Computed properties of Sr2ThAg2S5 (C2/m)

This crystal was derived from Sr2ThCu2S5 (C2/m; itself a constructed crystal) by replacing Cu by Ag.

We optimised the atoms and lattice with plane-wave HSE06, keeping the symmetry. For comparison we relaxed it with r2SCAN, the hybrid HISS+SOC and the machine-learned potential MACE-MPA-0.

Computing times, on virtual CPUs of a shared AMD EPYC server
Method | k-points | One run
HSE06 | 6×6×3 | 1.7 min on 4 CPUs
r2SCAN | 6×6×3 | 77 s on 1 CPU
r2SCAN+D4 | 6×6×3 | 52 s on 1 CPU
HISS+SOC | 4×4×2 | 5.3 min on 4 CPUs
MACE-MPA-0 | n/a | under 1 s on 1 CPU
One run is the wall time to compute the 10-atom cell from scratch, at fixed geometry with those k-points, plus any analysis of its bands, orbitals and charges, which differs between methods. Semilocal runs correct the energies, forces and stresses of HISS+SOC for a coarse k-mesh, and a single run's time leaves them out.

The formation energy's elemental references include the S8 molecule. HISS is a doubly range-separated hybrid on PBE, with exact exchange only at middle range.

data_Sr2ThAg2S5
_symmetry_space_group_name_H-M 'C2/m'
_symmetry_Int_Tables_number 12
_cell_length_a 13.649
_cell_length_b 4.106
_cell_length_c 10.068
_cell_angle_alpha 90
_cell_angle_beta 119.73
_cell_angle_gamma 90
loop_
_atom_site_label
_atom_site_fract_x
_atom_site_fract_y
_atom_site_fract_z
S1 0 0.5 0.5
S2 0.183 0 0.2898
S3 0.3889 0 0.0663
Ag1 0.5943 0 0.3383
Sr1 0.1607 0 0.721
Th1 0 0 0

Sr has 7 S at 3.00 to 3.32 Å; Th has 6 S at 2.74 to 2.82 Å; Ag has 4 S at 2.53 to 2.78 Å.

Property | HSE06 | r2SCAN | HISS+SOC | MACE-MPA-0
Band gap (eV) | 2.10 | 1.51 | 2.33 | n/a
Formation energy (eV/atom) | −1.639 | −1.723 | n/a | −1.481
Volume per atom (Å³) | 24.50 | 24.39 | 24.39 | 25.00
Bulk modulus (GPa) | n/a | n/a | n/a | 39
Harmonic-mean electron mass (m_e) | n/a | 0.604 | 0.541 | n/a
Harmonic-mean hole mass (m_e) | n/a | 0.85 | 0.77 | n/a

In HSE06 the gap is indirect.

At 0 K, HSE06 finds no imaginary vibration at the zone centre.